Relaxed structures from a DFT study of an N vacancy near the interface of Si3N4 on the polar faces of GaN

They can include metastable forms and reference structures, such as a clean host or a free molecule. Learned potentials proposed many of the starting structures, and made any amorphous part.

A periodic cell (Ga75H21N145Si50, charge -4, net moment 1 μB), relaxed in r2SCAN:
291
Lattice="11.4786 0 0 -0.4415 11.4701 0 -0.2932 -0.2245 23.9293" pbc="T T T"
H 7.132 10.393 0.022
N 10.436 0.95 0.188
N 0.059 6.625 0.526
N 9.209 4.578 0.617
N 0.765 3.544 0.833
N 6.13 4.99 0.776
N 10.581 9.582 0.797
N 4.347 11.104 0.806
N 1.748 0.424 0.899
N 3.867 2.716 0.86
N 3.059 5.761 0.88
N 8.297 7.414 0.922
N 5.269 8.083 0.917
N 2.193 8.849 0.851
N 7.111 2.036 1.016
N 7.413 10.44 0.992
Ga 0.362 1.632 1.338
Ga 9.259 10.974 1.255
Ga 10.907 4.812 1.44
Ga 4.751 6.26 1.438
Ga 1.781 7.017 1.373
Ga 10.146 7.811 1.352
Ga 0.854 10.179 1.404
Ga 6.584 0.331 1.549
Ga 3.408 0.906 1.51
Ga 5.734 3.189 1.508
Ga 2.568 4.066 1.482
Ga 7.859 5.599 1.456
Ga 3.931 9.353 1.518
Ga 7.006 8.66 1.573
Ga 8.826 2.542 1.816
N 0.28 1.694 3.34
N 10.108 7.804 3.316
N 9.218 10.778 3.253
N 5.633 3.259 3.446
N 2.526 3.98 3.424
N 10.934 4.818 3.356
N 7.79 5.674 3.372
N 4.771 6.318 3.406
N 1.671 7.079 3.36
N 3.886 9.361 3.433
N 0.815 10.105 3.381
N 6.488 0.187 3.47
N 3.45 0.948 3.454
N 6.966 8.642 3.475
Ga 9.822 1.212 3.789
Ga 9.013 4.161 3.829
Ga 1.626 0.455 3.984
Ga 0.724 3.465 3.976
Ga 6.086 5.034 4.027
Ga 2.987 5.786 3.982
Ga -0.079 6.554 4.015
Ga 8.332 7.376 4.013
Ga 2.107 8.846 4.025
Ga 10.529 9.605 3.965
Ga 7.447 10.449 4.008
Ga 7.199 2.009 4.068
Ga 3.89 2.736 4.053
Ga 5.213 8.084 4.058
Ga 4.324 11.16 4.086
N 10.066 1.222 5.949
N 9.181 4.278 5.915
N 10.513 9.64 5.944
N 1.667 0.454 5.974
N 3.866 2.751 6.01
N 0.779 3.506 5.953
N 6.088 5.046 5.984
N 2.994 5.804 5.957
N -0.087 6.58 5.976
N 8.324 7.36 5.968
N 5.206 8.104 6.003
N 2.111 8.868 5.983
N 7.432 10.418 5.98
N 4.311 11.156 6.035
N 6.943 1.984 6.063
Ga 7.877 5.551 6.538
Ga 6.532 0.207 6.622
Ga 3.417 0.971 6.626
Ga 0.328 1.724 6.588
Ga 8.742 2.492 6.558
Ga 5.637 3.257 6.615
Ga 2.533 4.022 6.594
Ga 10.93 4.776 6.557
Ga 4.759 6.309 6.592
Ga 1.684 7.081 6.591
Ga 10.084 7.878 6.597
Ga 6.988 8.635 6.576
Ga 3.87 9.373 6.618
Ga 0.786 10.151 6.61
Ga 9.202 10.932 6.585
N 10.972 4.797 8.542
N 7.867 5.584 8.494
N 4.76 6.318 8.544
N 1.697 7.098 8.542
N 6.98 8.639 8.53
N 6.525 0.197 8.594
N 3.425 0.981 8.587
N 0.369 1.738 8.593
N 8.738 2.509 8.554
N 5.638 3.266 8.576
N 2.553 4.032 8.563
N 10.093 7.911 8.559
N 3.87 9.372 8.564
N 0.8 10.151 8.593
N 9.198 10.914 8.575
Ga 9.182 4.308 9.115
Ga 6.111 5.053 9.139
Ga -0.073 6.603 9.129
Ga 8.317 7.364 9.116
Ga 5.216 8.105 9.14
Ga 10.065 1.24 9.179
Ga 6.969 1.995 9.188
Ga 3.875 2.766 9.227
Ga 0.81 3.52 9.228
Ga 2.995 5.809 9.192
Ga 2.116 8.869 9.221
Ga 7.429 10.412 9.191
Ga 4.298 11.16 9.186
Ga 1.68 0.455 9.264
Ga 10.527 9.689 9.272
N 8.338 7.401 11.042
N 10.047 1.257 11.133
N 9.181 4.358 11.055
N 6.128 5.06 11.07
N 2.996 5.818 11.138
N -0.067 6.646 11.059
N 5.237 8.097 11.079
N 4.26 11.128 11.119
N 1.685 0.435 11.238
N 6.966 1.983 11.173
N 3.883 2.776 11.174
N 0.817 3.539 11.241
N 2.14 8.848 11.185
N 7.419 10.419 11.16
N 10.544 9.751 11.319
Ga 10.949 4.875 11.639
Ga 6.456 0.177 11.748
Ga 8.748 2.575 11.691
Ga 7.851 5.644 11.705
Ga 4.785 6.304 11.695
Ga 10.086 7.909 11.729
Ga 6.995 8.618 11.705
Ga 0.335 1.72 11.837
Ga 5.658 3.292 11.784
Ga 1.673 7.062 11.81
Ga 3.924 9.329 11.758
Ga 3.452 0.987 11.871
Ga 2.604 4.063 11.926
Ga 9.118 11.013 11.861
Ga 0.916 10.122 11.994
H 3.635 1.047 13.44
H 0.21 1.517 13.379
N 8.962 2.943 13.55
N 10.799 5.202 13.58
N 8.086 5.782 13.63
N 4.913 6.259 13.594
N 10.004 7.82 13.634
N 7.005 8.315 13.604
N 5.671 11.295 13.572
N 5.659 3.51 13.693
N 1.411 7.132 13.738
N 2.96 4.309 13.794
N 4.054 8.774 13.761
N 9.047 -0.032 13.919
H 6.617 3.702 13.974
H -0.006 4.535 13.989
N 1.554 9.806 13.956
Si 9.153 4.568 14.07
Si 8.405 7.42 14.15
H 4.229 9.728 14.114
Si 5.484 7.707 14.196
Si 4.587 4.743 14.294
Si -0.207 6.835 14.259
H 0.465 2.649 14.43
Si 2.397 8.345 14.477
H 9.358 10.953 14.457
Si 5.529 1.166 14.611
Si 6.985 11.108 14.627
Si 8.82 1.688 14.694
N 0.573 3.386 15.133
Si 2.21 3.88 15.249
N 7.26 1.303 15.257
Si 0.906 10.585 15.254
N 1.527 0.787 15.516
N 9.22 4.323 15.738
N 10.682 10.621 15.673
N 3.374 2.687 15.835
N 10.104 1.821 15.886
N 5.704 7.643 15.909
N 8.482 7.835 15.864
N 4.619 0.296 15.996
N -0.369 6.775 16.01
N 6.617 10.142 15.972
Si 10.63 3.442 16.148
N 4.706 4.826 16.052
N 2.821 8.034 16.168
Si -0.099 0.788 16.268
Si 3.035 1.128 16.302
H 9.081 5.114 16.353
N 1.97 5.226 16.398
Si 7.055 8.559 16.467
Si 4.57 3.311 16.915
Si 9.827 7.568 16.897
Si 4.386 7.885 16.914
N 1.31 10.011 16.901
H 6.424 1.986 17.022
Si 5.272 10.789 16.973
Si 0.521 5.729 17.146
Si 3.47 5.354 17.194
Si -0.345 10.187 17.294
N 11.085 4.191 17.592
Si 2.528 9.139 17.614
N 4.276 9.494 17.606
N 5.716 2.325 17.68
H 6.836 6.034 17.836
N 2.59 1.33 17.939
N 10.327 8.901 17.93
N -0.133 0.305 17.983
N 9.419 6.417 18.085
N 4.077 6.656 18.101
N 6.86 0.088 18.191
N 3.544 3.959 18.168
N 7.11 8.734 18.175
H 2.04 0.6 18.362
H 8.749 2.13 18.583
N 0.628 6.729 18.578
Si 7.948 5.981 18.799
Si 2.711 2.712 18.928
Si 7.387 10.336 18.896
Si 10.07 3.87 19.032
Si 5.915 1.264 19.144
N 9.642 2.192 19.062
N 8.368 4.412 19.327
N 2.116 8.827 19.345
Si 10.376 0.685 19.397
Si 10.592 6.493 19.372
N 9 10.658 19.474
Si 10.131 9.29 19.636
Si 6.517 8.101 19.741
Si 4.292 6.248 19.828
Si 1.621 7.245 19.946
N 4.993 -0.086 19.958
N 1.345 3.022 19.954
N 3.86 2.268 20.102
N 10.953 4.95 20.05
N 5.439 4.88 20.154
N 2.583 5.836 20.267
N 7.523 6.841 20.251
N 9.921 7.765 20.294
N 4.909 7.891 20.284
N 6.65 9.729 20.328
N 6.425 2.46 20.355
Si 7.135 4.028 20.443
N 2.17 0.303 20.513
Si 1.14 4.629 20.621
N -0.013 9.885 20.592
Si 1.735 10.049 20.595
Si 3.799 0.72 20.812
Si 4.918 3.349 20.763
Si 4.796 9.722 20.819
N 11.017 0.942 21.049
Si 1.148 1.589 21.04
H -0.369 10.723 21.076
N 0.726 7.345 21.543
Si 8.733 7.363 21.469
H 0.181 8.206 21.508
N 3.154 9.864 21.687
Si 7.284 10.095 21.928
N 8.367 0.28 22.059
H 7.562 0.882 22.244
N 7.374 4.3 22.161
N 0.783 4.807 22.317
N 9.583 6.027 22.302
N 8.236 8.746 22.294
N 4.533 3.615 22.413
N 5.541 10.133 22.408
N 4.106 0.931 22.482
Si 9.851 1.19 22.504
N 1.69 2.285 22.528
N 10.135 3.008 22.503
H 5.496 6.09 22.558
Si -0.147 6.221 22.665
Si 8.99 4.393 22.84
Si 0.367 3.324 23.048
Si 5.804 4.702 22.969
Si 4.076 10.824 22.995
Si 3.44 2.391 23.076
H 10.254 9.374 23.706
H 7.96 7.353 23.843
H 5.009 7.907 23.827
H 1.952 8.628 23.759

A periodic cell (Ga75H21N145Si50, charge -3), relaxed in r2SCAN:
291
Lattice="11.4786 0 0 -0.4415 11.4701 0 -0.2932 -0.2245 23.9293" pbc="T T T"
H 7.135 10.379 0.025
N 10.43 0.96 0.188
N 0.057 6.631 0.528
N 9.209 4.579 0.62
N 0.764 3.548 0.835
N 6.128 4.991 0.783
N 10.58 9.586 0.8
N 4.345 11.106 0.807
N 1.747 0.424 0.902
N 3.867 2.717 0.865
N 3.059 5.76 0.888
N 8.297 7.413 0.927
N 5.269 8.082 0.925
N 2.193 8.85 0.857
N 7.108 2.035 1.016
N 7.412 10.437 0.995
Ga 0.363 1.633 1.337
Ga 9.258 10.976 1.255
Ga 10.907 4.815 1.444
Ga 4.749 6.26 1.446
Ga 1.78 7.018 1.379
Ga 10.146 7.814 1.357
Ga 0.854 10.179 1.408
Ga 3.407 0.906 1.513
Ga 5.733 3.188 1.513
Ga 2.567 4.066 1.49
Ga 7.859 5.599 1.461
Ga 3.931 9.354 1.522
Ga 6.585 0.329 1.55
Ga 7.007 8.658 1.58
Ga 8.828 2.538 1.797
N 0.279 1.689 3.343
N 10.108 7.799 3.322
N 9.219 10.774 3.258
N 2.527 3.974 3.433
N 10.933 4.811 3.361
N 7.792 5.666 3.378
N 4.772 6.311 3.416
N 1.673 7.073 3.368
N 3.889 9.356 3.44
N 0.816 10.101 3.387
N 6.492 0.183 3.475
N 3.451 0.942 3.46
N 5.636 3.251 3.454
N 6.967 8.635 3.484
Ga 9.822 1.208 3.784
Ga 9.013 4.151 3.829
Ga 1.626 0.45 3.985
Ga 0.724 3.458 3.979
Ga 6.088 5.027 4.032
Ga 2.989 5.78 3.987
Ga -0.079 6.548 4.017
Ga 8.334 7.368 4.018
Ga 2.108 8.841 4.029
Ga 10.531 9.6 3.968
Ga 7.449 10.443 4.01
Ga 7.204 2.003 4.072
Ga 3.891 2.728 4.057
Ga 5.214 8.077 4.064
Ga 4.326 11.154 4.088
N 9.184 4.268 5.925
N 1.671 0.443 5.981
N 10.072 1.209 5.96
N 3.868 2.737 6.02
N 0.782 3.493 5.962
N 6.091 5.031 5.992
N 2.998 5.791 5.968
N -0.083 6.568 5.982
N 8.326 7.345 5.977
N 5.208 8.087 6.013
N 2.113 8.858 5.992
N 10.518 9.629 5.952
N 7.435 10.405 5.987
N 4.314 11.143 6.044
N 6.947 1.97 6.075
Ga 7.878 5.536 6.543
Ga 6.536 0.191 6.622
Ga 3.419 0.957 6.628
Ga 0.334 1.71 6.592
Ga 8.749 2.479 6.554
Ga 5.64 3.243 6.613
Ga 2.535 4.009 6.596
Ga 10.933 4.764 6.556
Ga 4.763 6.291 6.599
Ga 1.687 7.069 6.592
Ga 10.088 7.866 6.596
Ga 6.991 8.62 6.576
Ga 3.873 9.357 6.62
Ga 0.79 10.142 6.613
Ga 9.206 10.92 6.585
N 10.977 4.782 8.547
N 7.863 5.562 8.508
N 1.702 7.081 8.548
N 6.982 8.617 8.536
N 6.528 0.174 8.604
N 3.43 0.96 8.602
N 0.379 1.719 8.61
N 8.748 2.492 8.557
N 5.639 3.242 8.585
N 2.556 4.014 8.574
N 4.769 6.286 8.562
N 10.097 7.895 8.564
N 3.876 9.348 8.573
N 0.806 10.142 8.608
N 9.202 10.897 8.582
Ga 9.19 4.292 9.111
Ga -0.07 6.586 9.127
Ga 8.322 7.344 9.113
Ga 5.222 8.077 9.138
Ga 10.073 1.222 9.177
Ga 6.981 1.974 9.168
Ga 3.875 2.747 9.22
Ga 0.811 3.505 9.229
Ga 6.116 5.019 9.154
Ga 2.997 5.793 9.195
Ga 2.117 8.85 9.219
Ga 7.436 10.387 9.185
Ga 4.301 11.134 9.182
Ga 1.689 0.441 9.282
Ga 10.532 9.672 9.27
N 8.339 7.373 11.04
N 10.057 1.239 11.138
N 9.189 4.341 11.053
N 6.135 4.988 11.118
N -0.066 6.631 11.06
N 5.24 8.045 11.085
N 4.265 11.089 11.13
N 6.983 1.956 11.161
N 3.883 2.754 11.188
N 0.819 3.525 11.249
N 2.998 5.799 11.152
N 2.138 8.827 11.186
N 7.426 10.387 11.167
N 1.713 0.427 11.29
N 10.551 9.738 11.325
Ga 10.951 4.864 11.641
Ga 6.473 0.151 11.706
Ga 8.764 2.562 11.682
Ga 7.866 5.62 11.711
Ga 4.79 6.251 11.702
Ga 10.086 7.894 11.723
Ga 6.995 8.583 11.7
Ga 3.924 9.278 11.747
Ga 5.663 3.217 11.761
Ga 1.668 7.047 11.811
Ga 3.488 0.964 11.867
Ga 0.338 1.711 11.853
Ga 2.593 4.051 11.922
Ga 9.125 10.995 11.853
Ga 0.922 10.1 12.003
H 0.188 1.534 13.395
N 6.103 -0.023 13.543
H 3.829 1.137 13.461
N 8.94 2.952 13.542
N 10.791 5.199 13.583
N 8.08 5.775 13.636
N 5.01 6.103 13.603
N 9.997 7.816 13.627
N 6.985 8.278 13.594
N 1.403 7.122 13.741
N 4.062 8.673 13.747
N 2.953 4.275 13.799
N 9.022 -0.007 13.934
N 5.578 3.135 13.861
H -0.014 4.535 13.994
N 1.584 9.808 13.955
H 6.552 3.378 14.079
Si 9.149 4.569 14.075
Si 8.402 7.417 14.148
H 4.265 9.613 14.122
Si 5.499 7.608 14.194
Si 4.56 4.645 14.349
Si -0.218 6.833 14.26
H 0.453 2.666 14.439
Si 2.389 8.328 14.481
H 9.325 10.967 14.475
Si 5.575 1.316 14.55
Si 6.958 11.174 14.615
Si 8.83 1.711 14.697
N 0.559 3.398 15.148
Si 0.913 10.597 15.241
N 7.247 1.374 15.261
Si 2.182 3.905 15.267
N 1.537 0.805 15.484
N 10.688 10.643 15.65
N 9.204 4.323 15.744
N 3.375 2.736 15.843
N 4.656 0.45 15.9
N 10.102 1.835 15.884
N 5.699 7.649 15.905
N 8.473 7.857 15.854
N 6.595 10.173 15.926
N -0.381 6.786 16.007
N 4.718 4.831 16.079
Si 10.617 3.457 16.166
N 2.809 8.035 16.17
Si -0.094 0.805 16.253
Si 3.028 1.174 16.275
H 9.054 5.117 16.355
N 1.964 5.253 16.394
Si 7.044 8.588 16.444
Si 9.815 7.585 16.894
Si 4.382 7.925 16.902
N 1.302 10.031 16.884
Si 5.279 10.866 16.922
Si 4.55 3.34 16.971
H 6.432 2.053 17.056
Si 0.51 5.752 17.15
Si 3.46 5.392 17.201
Si -0.354 10.205 17.279
N 4.253 9.576 17.521
N 11.083 4.212 17.598
Si 2.516 9.166 17.604
N 5.706 2.362 17.708
H 6.834 6.048 17.83
N 2.6 1.353 17.919
N 10.317 8.921 17.915
N -0.131 0.326 17.965
N 9.414 6.434 18.083
N 4.078 6.695 18.098
N 6.849 0.125 18.17
N 3.512 3.998 18.187
N 7.089 8.772 18.15
H 2.069 0.61 18.346
H 8.722 2.157 18.638
N 0.622 6.754 18.574
Si 7.942 5.997 18.798
Si 2.702 2.726 18.938
Si 7.376 10.369 18.882
Si 10.067 3.892 19.041
N 9.646 2.214 19.054
Si 5.901 1.285 19.16
N 8.366 4.431 19.333
N 2.123 8.851 19.33
Si 10.378 0.706 19.388
Si 10.588 6.516 19.373
N 8.995 10.684 19.452
Si 10.123 9.312 19.625
Si 6.517 8.131 19.727
Si 4.293 6.273 19.831
Si 1.618 7.269 19.943
N 4.992 -0.074 19.955
N 1.345 3.038 19.96
N 3.876 2.275 20.084
N 10.955 4.973 20.051
N 5.434 4.897 20.152
N 7.517 6.869 20.24
N 2.582 5.863 20.263
N 9.914 7.788 20.288
N 4.907 7.921 20.27
N 6.652 9.757 20.316
N 6.428 2.476 20.367
N 2.169 0.325 20.5
Si 7.133 4.047 20.451
Si 1.139 4.65 20.625
N -0.014 9.906 20.57
Si 1.733 10.07 20.585
Si 3.798 0.73 20.814
Si 4.917 3.366 20.768
Si 4.793 9.739 20.818
N 11.015 0.954 21.043
Si 1.144 1.602 21.044
H -0.371 10.741 21.061
N 0.72 7.364 21.537
Si 8.728 7.385 21.467
H 0.171 8.222 21.503
N 3.149 9.883 21.679
Si 7.281 10.116 21.924
N 8.364 0.3 22.053
H 7.559 0.902 22.239
N 7.37 4.321 22.166
N 0.783 4.822 22.319
N 9.579 6.046 22.3
N 8.231 8.767 22.289
N 4.525 3.628 22.415
N 5.538 10.147 22.402
N 4.104 0.943 22.482
Si 9.848 1.204 22.503
N 1.689 2.296 22.53
N 10.134 3.022 22.5
H 5.486 6.1 22.568
Si -0.15 6.236 22.667
Si 8.989 4.408 22.842
Si 5.798 4.713 22.978
Si 4.073 10.834 22.997
Si 3.437 2.401 23.082
Si 0.366 3.337 23.05
H 10.254 9.376 23.709
H 7.958 7.346 23.848
H 5.009 7.903 23.835
H 1.951 8.628 23.765

A periodic cell (Ga75H21N145Si50, charge +2, net moment 1 μB), relaxed in r2SCAN:
291
Lattice="11.4786 0 0 -0.4415 11.4701 0 -0.2932 -0.2245 23.9293" pbc="T T T"
H 7.184 10.298 0.016
N 10.182 1.194 0.346
N 0.028 6.624 0.546
N 9.188 4.412 0.637
Ga 8.761 2.497 0.728
N 3.849 2.713 0.843
N 0.751 3.559 0.825
N 6.129 4.98 0.76
N 2.161 8.857 0.822
N 10.531 9.632 0.779
N 4.313 11.101 0.786
N 1.684 0.43 0.852
N 3.05 5.772 0.864
N 8.298 7.34 0.923
N 5.255 8.079 0.884
N 7.053 1.994 1.044
N 7.405 10.401 0.999
Ga 0.398 1.677 1.324
Ga 10.128 7.834 1.335
Ga 9.219 10.963 1.282
Ga 5.669 3.213 1.439
Ga 10.953 4.876 1.397
Ga 7.84 5.545 1.445
Ga 4.742 6.266 1.407
Ga 1.779 7.029 1.358
Ga 0.834 10.175 1.377
Ga 6.523 0.241 1.473
Ga 3.373 0.902 1.451
Ga 2.575 4.083 1.457
Ga 6.991 8.603 1.544
Ga 3.908 9.338 1.482
N 0.302 1.752 3.314
N 10.935 4.816 3.326
N 1.673 7.081 3.344
N 10.083 7.842 3.303
N 9.182 10.959 3.278
N 6.5 0.176 3.418
N 3.451 0.947 3.406
N 5.614 3.268 3.391
N 2.538 4 3.4
N 7.857 5.519 3.371
N 4.801 6.311 3.379
N 3.887 9.353 3.402
N 0.791 10.119 3.353
N 6.985 8.606 3.451
Ga 1.667 0.435 3.99
Ga 0.781 3.509 4.01
Ga 6.075 5.038 4.047
Ga 3.007 5.805 3.988
Ga -0.064 6.612 4.021
Ga 8.333 7.343 4.022
Ga 2.099 8.852 4.025
Ga 10.519 9.63 3.979
Ga 7.432 10.41 4.027
Ga 10.159 1.141 4.079
Ga 6.8 1.94 4.06
Ga 3.839 2.734 4.053
Ga 9.22 4.374 4.064
Ga 5.208 8.077 4.061
Ga 4.289 11.128 4.076
N 3.003 5.799 5.945
N 10.505 9.643 5.929
N 1.663 0.455 5.954
N 10.074 1.213 5.982
N 6.977 1.978 5.962
N 3.879 2.737 5.988
N 0.789 3.503 5.953
N 9.197 4.268 5.961
N 6.096 5.029 5.972
N -0.086 6.573 5.957
N 8.325 7.334 5.953
N 5.208 8.091 5.988
N 2.108 8.871 5.965
N 7.435 10.406 5.964
N 4.319 11.152 6.005
Ga 6.533 0.176 6.638
Ga 3.423 0.958 6.644
Ga 8.741 2.484 6.615
Ga 5.635 3.256 6.633
Ga 2.558 4.025 6.621
Ga 10.983 4.787 6.623
Ga 7.851 5.56 6.598
Ga 4.76 6.301 6.617
Ga 1.696 7.082 6.604
Ga 10.086 7.87 6.614
Ga 6.982 8.612 6.594
Ga 3.872 9.359 6.628
Ga 0.79 10.145 6.634
Ga 9.191 10.882 6.645
Ga 0.38 1.733 6.659
N 8.744 2.491 8.544
N 7.867 5.561 8.514
N 1.704 7.083 8.535
N 6.985 8.621 8.524
N 6.533 0.187 8.575
N 3.429 0.961 8.584
N 0.375 1.724 8.607
N 5.651 3.233 8.56
N 2.562 4.014 8.566
N 10.981 4.785 8.553
N 4.775 6.284 8.552
N 10.097 7.9 8.551
N 3.879 9.351 8.555
N 0.802 10.144 8.592
N 9.201 10.903 8.582
Ga 9.193 4.297 9.149
Ga 8.325 7.352 9.14
Ga 10.073 1.221 9.218
Ga 6.978 1.973 9.212
Ga 3.879 2.744 9.241
Ga 6.113 5.016 9.182
Ga 3 5.797 9.215
Ga -0.064 6.599 9.155
Ga 5.221 8.078 9.158
Ga 2.121 8.853 9.236
Ga 7.43 10.388 9.213
Ga 4.299 11.133 9.199
Ga 1.694 0.433 9.305
Ga 0.824 3.51 9.269
Ga 10.537 9.674 9.306
N 8.34 7.373 11.045
N 10.055 1.239 11.145
N 9.191 4.337 11.061
N 6.134 4.98 11.12
N -0.064 6.63 11.065
N 5.241 8.043 11.083
N 4.268 11.089 11.124
N 6.986 1.957 11.164
N 3.888 2.75 11.183
N 2.999 5.797 11.151
N 2.141 8.826 11.182
N 7.423 10.391 11.166
N 1.706 0.422 11.273
N 0.822 3.522 11.252
N 10.547 9.738 11.322
Ga 6.468 0.151 11.728
Ga 8.767 2.561 11.712
Ga 10.954 4.864 11.669
Ga 7.864 5.62 11.733
Ga 4.79 6.249 11.718
Ga 10.088 7.893 11.744
Ga 6.994 8.583 11.716
Ga 5.66 3.211 11.792
Ga 1.672 7.046 11.827
Ga 3.926 9.277 11.766
Ga 3.478 0.957 11.885
Ga 0.343 1.706 11.869
Ga 2.6 4.049 11.94
Ga 9.121 10.996 11.889
Ga 0.926 10.096 12.021
H 0.196 1.513 13.403
H 3.73 1.106 13.455
N 6.108 -0.004 13.557
N 8.946 2.949 13.557
N 10.796 5.195 13.595
N 8.084 5.773 13.642
N 5.019 6.099 13.606
N 10.004 7.816 13.636
N 6.99 8.281 13.6
N 1.409 7.117 13.745
N 4.067 8.675 13.748
N 2.962 4.271 13.805
N 9.036 -0.015 13.932
N 5.589 3.128 13.872
N 1.582 9.806 13.95
H -0.01 4.531 14.013
H 6.563 3.38 14.085
Si 9.151 4.569 14.093
H 4.269 9.613 14.131
Si 8.407 7.416 14.155
Si 5.504 7.605 14.201
Si -0.211 6.831 14.27
Si 4.568 4.646 14.362
H 0.459 2.663 14.453
Si 2.393 8.326 14.484
H 9.336 10.959 14.482
Si 5.622 1.328 14.591
Si 6.971 11.164 14.62
Si 8.847 1.709 14.714
N 0.564 3.397 15.159
Si 0.918 10.598 15.239
N 7.272 1.363 15.29
Si 2.188 3.901 15.274
N 1.545 0.806 15.491
N 10.691 10.644 15.656
N 9.209 4.322 15.759
N 4.673 0.458 15.91
N 10.111 1.833 15.906
N 3.387 2.739 15.856
N 5.705 7.64 15.911
N 8.48 7.852 15.86
N 6.601 10.164 15.93
N -0.374 6.782 16.019
N 4.729 4.833 16.091
Si 10.624 3.457 16.176
N 2.816 8.035 16.174
Si -0.079 0.806 16.255
Si 3.039 1.174 16.277
H 9.05 5.114 16.367
N 1.969 5.249 16.405
Si 7.049 8.579 16.442
Si 9.819 7.581 16.895
Si 4.388 7.924 16.904
N 1.308 10.031 16.885
Si 5.283 10.857 16.915
Si 4.561 3.342 16.983
H 6.447 2.062 17.069
Si 3.466 5.392 17.202
Si 0.516 5.749 17.154
Si -0.346 10.195 17.275
N 4.262 9.573 17.535
N 11.085 4.208 17.617
Si 2.525 9.168 17.595
N 5.722 2.365 17.727
N 2.611 1.347 17.927
H 6.813 6.054 17.86
N 10.328 8.914 17.928
N -0.119 0.317 17.978
N 9.409 6.438 18.094
N 4.08 6.694 18.107
N 6.87 0.114 18.169
N 3.525 4.004 18.207
N 7.1 8.759 18.156
H 2.056 0.61 18.333
H 8.778 2.139 18.574
N 0.621 6.741 18.596
Si 7.94 6.001 18.804
Si 2.693 2.731 18.926
Si 7.391 10.355 18.869
Si 10.071 3.889 19.045
Si 5.933 1.266 19.14
N 9.643 2.204 19.109
N 8.365 4.431 19.341
N 2.125 8.85 19.337
Si 10.379 0.684 19.366
Si 10.579 6.513 19.373
N 9.001 10.672 19.475
Si 10.134 9.302 19.625
Si 6.514 8.127 19.717
Si 4.288 6.276 19.823
Si 1.623 7.271 19.938
N 5.002 -0.07 19.96
N 1.322 3.035 19.959
N 3.824 2.297 20.127
N 10.935 4.975 20.083
N 5.446 4.894 20.181
N 2.58 5.861 20.282
N 7.514 6.871 20.265
N 9.92 7.783 20.315
N 4.91 7.921 20.28
N 6.657 9.757 20.317
N 6.422 2.454 20.387
Si 7.118 4.036 20.419
N 2.167 0.317 20.51
Si 1.142 4.66 20.599
N -0.01 9.892 20.593
Si 1.733 10.062 20.578
Si 3.798 0.737 20.795
Si 4.908 3.359 20.759
Si 4.795 9.729 20.8
Si 1.162 1.605 21.027
N 11.02 0.952 21.081
H -0.37 10.703 21.105
Si 8.711 7.412 21.462
H 0.179 8.24 21.524
N 0.722 7.376 21.572
N 3.152 9.874 21.683
H 7.593 0.953 21.776
Si 7.269 10.11 21.911
N 8.363 0.331 22.053
N 7.369 4.297 22.172
N 0.779 4.83 22.319
N 8.238 8.785 22.337
Si 9.83 1.258 22.37
N 4.53 3.633 22.421
N 9.56 6.057 22.357
N 5.546 10.146 22.412
N 4.098 0.941 22.48
N 1.683 2.295 22.536
N 10.107 3.035 22.497
H 5.505 6.138 22.572
Si -0.145 6.247 22.637
Si 8.983 4.442 22.773
Si 5.786 4.735 22.927
Si 3.437 2.404 23.041
Si 0.393 3.352 23.026
Si 4.062 10.822 22.951
H 1.923 8.628 23.728
H 10.16 9.386 23.686
H 7.951 7.262 23.839
H 4.996 7.908 23.793
